Relaxed point defects in ZrN4Sc4Al (P63/mmc)

Each is one defect in a periodic cell, named by the atoms that it adds and removes. Nearby atoms may have rearranged, and its site needn't be the most stable one. Unless it was free, the lattice is the bulk crystal's, which may come from another functional.

One N vacancy (Al14N55Sc56Zr14), relaxed in r2SCAN+rVV10:
139
Lattice="-7.9994 -2.7711 0 6.3995 -5.5421 0 0 0 30.052" pbc="T T T"
Zr -3.192 -5.546 0.008
Zr 3.193 -5.547 0.008
Zr -1.6 -2.771 0.005
Zr 1.599 -2.763 0.008
N -4.803 -4.61 1.318
N -1.607 -4.624 1.32
N 1.595 -4.625 1.318
N 4.808 -4.62 1.318
N 0.008 -1.851 1.32
N -3.201 -1.839 1.32
Sc -1.661 -6.432 2.649
Sc 1.659 -6.43 2.649
Sc -6.398 -3.764 2.649
Sc -3.211 -3.683 2.606
Sc -0.005 -3.71 2.606
Sc 3.2 -3.695 2.602
Sc -1.584 -0.92 2.606
N -1.597 -8.311 3.944
N -3.193 -5.547 3.947
N 0 -5.546 3.944
N 3.192 -5.546 3.947
N -4.803 -2.77 3.944
N 1.6 -2.763 3.947
N -1.6 -2.771 3.954
Sc 0 -7.39 5.094
Sc -4.787 -4.622 5.129
Sc -1.597 -4.607 5.127
Sc 1.596 -4.606 5.129
Sc 4.791 -4.628 5.129
Sc -3.192 -1.855 5.127
Sc -0.011 -1.851 5.127
Al -1.592 -6.473 7.516
Al 1.59 -6.469 7.516
Al -6.397 -3.685 7.516
Al -3.199 -3.695 7.522
Al 0 -3.694 7.522
Al 3.2 -3.695 7.522
Al -1.6 -0.924 7.522
Sc 0 -7.39 9.92
Sc -4.8 -4.618 9.917
Sc -1.6 -4.619 9.917
Sc 1.599 -4.619 9.917
Sc 4.8 -4.619 9.917
Sc -3.2 -1.847 9.917
Sc 0 -1.847 9.917
N -3.2 -5.542 11.077
N 0 -5.542 11.079
N 3.2 -5.542 11.077
N -4.799 -2.771 11.079
N -1.6 -2.771 11.078
N 1.6 -2.771 11.077
N 0 0 11.079
Sc -1.6 -6.466 12.427
Sc 1.6 -6.466 12.427
Sc -6.399 -3.695 12.427
Sc -3.2 -3.695 12.426
Sc 0 -3.695 12.426
Sc 3.2 -3.695 12.427
Sc -1.6 -0.924 12.426
N 0 -7.39 13.707
N -4.8 -4.618 13.707
N -1.6 -4.618 13.707
N 1.6 -4.618 13.707
N 4.8 -4.618 13.707
N -3.2 -1.847 13.707
N 0 -1.847 13.707
Zr -3.2 -5.542 15.027
Zr 0 -5.542 15.026
Zr 3.2 -5.542 15.027
Zr -4.8 -2.771 15.026
Zr -1.6 -2.771 15.027
Zr 1.6 -2.771 15.027
Zr 0 0 15.026
N -1.6 -6.466 16.346
N 1.6 -6.466 16.346
N -6.399 -3.695 16.346
N -3.2 -3.695 16.346
N 0 -3.695 16.346
N 3.2 -3.695 16.346
N -1.6 -0.924 16.346
Sc 0 -7.39 17.627
Sc -4.8 -4.619 17.627
Sc -1.6 -4.618 17.627
Sc 1.6 -4.618 17.627
Sc 4.799 -4.618 17.627
Sc -3.2 -1.847 17.627
Sc 0 -1.847 17.627
N -3.2 -5.542 18.976
N 0 -5.542 18.975
N 3.2 -5.542 18.976
N -4.8 -2.771 18.975
N -1.6 -2.771 18.976
N 1.6 -2.771 18.976
N 0 0 18.975
Sc -1.6 -6.466 20.136
Sc 1.6 -6.466 20.136
Sc -6.4 -3.695 20.136
Sc -3.2 -3.695 20.137
Sc 0 -3.695 20.137
Sc 3.2 -3.695 20.139
Sc -1.6 -0.924 20.137
Al 0 -7.39 22.536
Al -4.802 -4.614 22.534
Al -1.599 -4.619 22.536
Al 1.597 -4.623 22.534
Al 4.805 -4.619 22.534
Al -3.201 -1.848 22.536
Al 0 -1.846 22.536
Sc -1.6 -6.465 24.939
Sc 1.6 -6.466 24.939
Sc -6.4 -3.695 24.939
Sc -3.2 -3.694 24.939
Sc 0 -3.695 24.939
Sc 3.2 -3.695 24.931
Sc -1.599 -0.924 24.939
N -1.601 -8.311 26.099
N -3.198 -5.545 26.089
N 0.002 -5.542 26.099
N 3.197 -5.542 26.089
N -4.801 -2.773 26.099
N -1.6 -2.771 26.087
N 1.601 -2.769 26.089
Sc -4.805 -4.621 27.445
Sc -1.611 -4.618 27.447
Sc 1.605 -4.622 27.445
Sc 4.8 -4.613 27.445
Sc 0.005 -1.857 27.447
Sc -3.194 -1.838 27.447
Sc 0 -7.39 27.454
N -1.605 -6.464 28.721
N 1.604 -6.462 28.721
N -6.398 -3.7 28.721
N -3.205 -3.698 28.727
N 0.006 -3.698 28.727
N 3.2 -3.695 28.735
N -1.6 -0.917 28.727
Zr 0.004 -5.497 30.007
Zr -4.762 -2.797 30.007
Zr -0.041 -0.019 30.007
